Relaxed surfaces of ClCdSe3Zn3OH (P21/m)

Miller indices refer to the conventional cell with roughly a = 4.0 Å, b = 4.0 Å, c = 24.8 Å, beta = 92.2°. A slab's termination, or an adsorbate's site, needn't be the most stable one. Unless it was free, the lattice is the bulk crystal's, which may come from another functional.

A (001) slab (2 Cd, 2 Cl, 2 H, 2 O, 6 Se and 6 Zn atoms), relaxed in r2SCAN+rVV10:
20
Lattice="4.0247 0 0 0 4.038 0 0 0 36.9098" pbc="T T F"
Cl 2.63 3.029 7.088
Cd 0.617 3.029 8.564
Se 0.618 1.01 10.22
Zn 2.631 1.01 11.603
Se 2.622 3.029 12.991
Zn 0.603 3.029 14.382
Se 0.676 1.01 15.765
Zn 2.756 1.01 17.194
H 1.325 3.029 17.62
O 2.282 3.029 17.755
O 3.386 1.01 19.155
H 0.318 1.01 19.29
Zn 2.912 3.029 19.715
Se 0.968 3.029 21.144
Zn 1.04 1.01 22.528
Se 3.046 1.01 23.919
Zn 3.037 3.029 25.307
Se 1.025 3.029 26.69
Cd 1.026 1.01 28.346
Cl 3.039 1.01 29.822

A (001) slab (4 Cd, 4 Cl, 4 H, 4 O, 12 Se and 12 Zn atoms), relaxed in r2SCAN+rVV10 with the first 24 atoms held:
40
Lattice="4.0247 0 0 0 4.038 0 0 0 61.5264" pbc="T T F"
H 1.351 3.029 17.584
O 2.298 3.029 17.745
O 3.37 1.01 19.165
H 0.293 1.01 19.325
Zn 2.893 3.029 19.71
Se 0.945 3.029 21.133
Zn 1.017 1.01 22.511
Se 3.022 1.01 23.892
Zn 3.014 3.029 25.271
Se 1.002 3.029 26.647
Cd 1.004 1.01 28.281
Cl 3.016 1.01 29.72
Cl 1.009 3.029 31.807
Cd 3.021 3.029 33.246
Se 3.023 1.01 34.879
Zn 1.011 1.01 36.256
Se 1.002 3.029 37.634
Zn 3.008 3.029 39.016
Se 3.079 1.01 40.393
Zn 1.132 1.01 41.817
H 3.732 3.029 42.201
O 0.655 3.029 42.362
O 1.727 1.01 43.781
H 2.674 1.01 43.942
Cl 2.634 3.029 7.084
Cd 0.622 3.029 8.56
Se 0.628 1.01 10.217
Zn 2.642 1.01 11.6
Se 2.636 3.029 12.989
Zn 0.617 3.029 14.38
Se 0.691 1.01 15.765
Zn 2.771 1.01 17.195
Zn 1.253 3.029 44.331
Se 3.334 3.029 45.761
Zn 3.408 1.01 47.146
Se 1.389 1.01 48.537
Zn 1.383 3.029 49.926
Se 3.396 3.029 51.309
Cd 3.403 1.01 52.966
Cl 1.391 1.01 54.442
